Relaxed surfaces of S4Ga3Ge (P3m1)

Miller indices refer to the conventional cell with roughly a = 3.6 Å, c = 15.9 Å. A slab's termination, or an adsorbate's site, needn't be the most stable one. Unless it was free, the lattice is the bulk crystal's, which may come from another functional.

A (0001) slab (3 Ga, 1 Ge and 4 S atoms), relaxed in RPBE with the first 4 atoms held:
8
Lattice="3.6727 0 0 -1.8364 3.1807 0 0 0 26.4684" pbc="T T F"
Ge 1.836 1.06 10.616
S 0 2.12 11.668
S 1.836 1.06 14.899
Ga 0 2.12 15.964
S 0 2.12 6.883
Ga 1.836 1.06 7.976
Ga 0 2.12 18.462
S 1.836 1.06 19.544

A (0001) slab (3 Ga, 1 Ge and 4 S atoms), relaxed in RPBE with the first 4 atoms held:
8
Lattice="3.6727 0 0 -1.8364 3.1807 0 0 0 26.4684" pbc="T T F"
S 0 2.12 5.633
Ga 1.836 1.06 6.726
Ge 1.836 1.06 9.366
S 0 2.12 10.418
S 1.836 1.06 15.374
Ga 0 2.12 16.456
Ga 0 2.12 18.953
S 1.836 1.06 20.035

A (0001) slab (3 Ga, 1 Ge and 4 S atoms), relaxed in RPBE with the first 4 atoms held:
8
Lattice="3.6727 0 0 -1.8364 3.1807 0 0 0 26.4684" pbc="T T F"
S 1.836 1.06 5.675
Ga 0 2.12 6.756
Ga 0 2.12 9.254
S 1.836 1.06 10.319
S 0 2.12 15.247
Ge 1.836 1.06 16.407
Ga 1.836 1.06 19.14
S 0 2.12 20.236

A (0001) slab with O added as an adsorbate (9 Ga, 3 Ge, 1 O and 12 S atoms), relaxed in RPBE with the first 12 atoms held:
25
Lattice="0 6.3614 0 -5.5091 3.1807 0 0 0 26.4684" pbc="T T F"
S -1.836 1.06 5.675
S -3.673 4.241 5.675
S 0 4.241 5.675
Ga -3.673 2.12 6.756
Ga 0 2.12 6.756
Ga -1.836 5.301 6.756
Ga -3.673 2.12 9.254
Ga 0 2.12 9.254
Ga -1.836 5.301 9.254
S -1.836 1.06 10.319
S -3.673 4.241 10.319
S 0 4.241 10.319
S -3.461 2.03 15.195
S -1.653 5.163 15.195
S -5.329 5.197 15.372
Ge -1.665 1.091 16.458
Ge -5.45 7.258 16.458
Ge -3.11 3.916 16.609
Ga -4.061 4.465 19.143
Ga -1.686 1.249 19.153
Ga -0.088 4.017 19.153
S -1.91 5.354 19.832
S -3.755 8.519 19.832
S -0.2 2.236 20.809
O -0.554 2.44 22.253

A (0001) slab with O added as an adsorbate (9 Ga, 3 Ge, 1 O and 12 S atoms), relaxed in RPBE with the first 12 atoms held:
25
Lattice="0 6.3614 0 -5.5091 3.1807 0 0 0 26.4684" pbc="T T F"
S -3.673 2.12 5.633
S 0 2.12 5.633
S -1.836 5.301 5.633
Ga -1.836 1.06 6.726
Ga -3.673 4.241 6.726
Ga 0 4.241 6.726
Ge -1.836 1.06 9.366
Ge -3.673 4.241 9.366
Ge 0 4.241 9.366
S -3.673 2.12 10.418
S 0 2.12 10.418
S -1.836 5.301 10.418
S -3.673 4.241 15.425
S 0 4.241 15.425
S -1.836 1.06 15.456
Ga -3.682 2.126 16.519
Ga -5.499 5.307 16.519
Ga -1.836 5.29 16.519
Ga -3.736 2.157 19.025
Ga -1.836 5.228 19.025
Ga -5.446 5.338 19.025
S -1.836 1.06 20.062
S -3.673 4.241 20.145
S 0 4.241 20.145
O -1.836 1.06 21.574

A (0001) slab with O added as an adsorbate (9 Ga, 3 Ge, 1 O and 12 S atoms), relaxed in RPBE with the first 12 atoms held:
25
Lattice="0 6.3614 0 -5.5091 3.1807 0 0 0 26.4684" pbc="T T F"
S -1.836 1.06 5.675
S -3.673 4.241 5.675
S 0 4.241 5.675
Ga -3.673 2.12 6.756
Ga 0 2.12 6.756
Ga -1.836 5.301 6.756
Ga -3.673 2.12 9.254
Ga 0 2.12 9.254
Ga -1.836 5.301 9.254
S -1.836 1.06 10.319
S -3.673 4.241 10.319
S 0 4.241 10.319
S -3.706 2.14 15.169
S 0 2.082 15.169
S -1.803 5.32 15.169
Ge -1.864 1.076 16.379
Ge 0 4.209 16.379
Ge -3.645 4.257 16.379
O 0 0 18.075
Ga -1.588 0.917 19.026
Ga -3.922 4.097 19.026
Ga 0 4.528 19.026
S -3.528 2.037 20.065
S 0 2.287 20.065
S -1.981 5.218 20.065
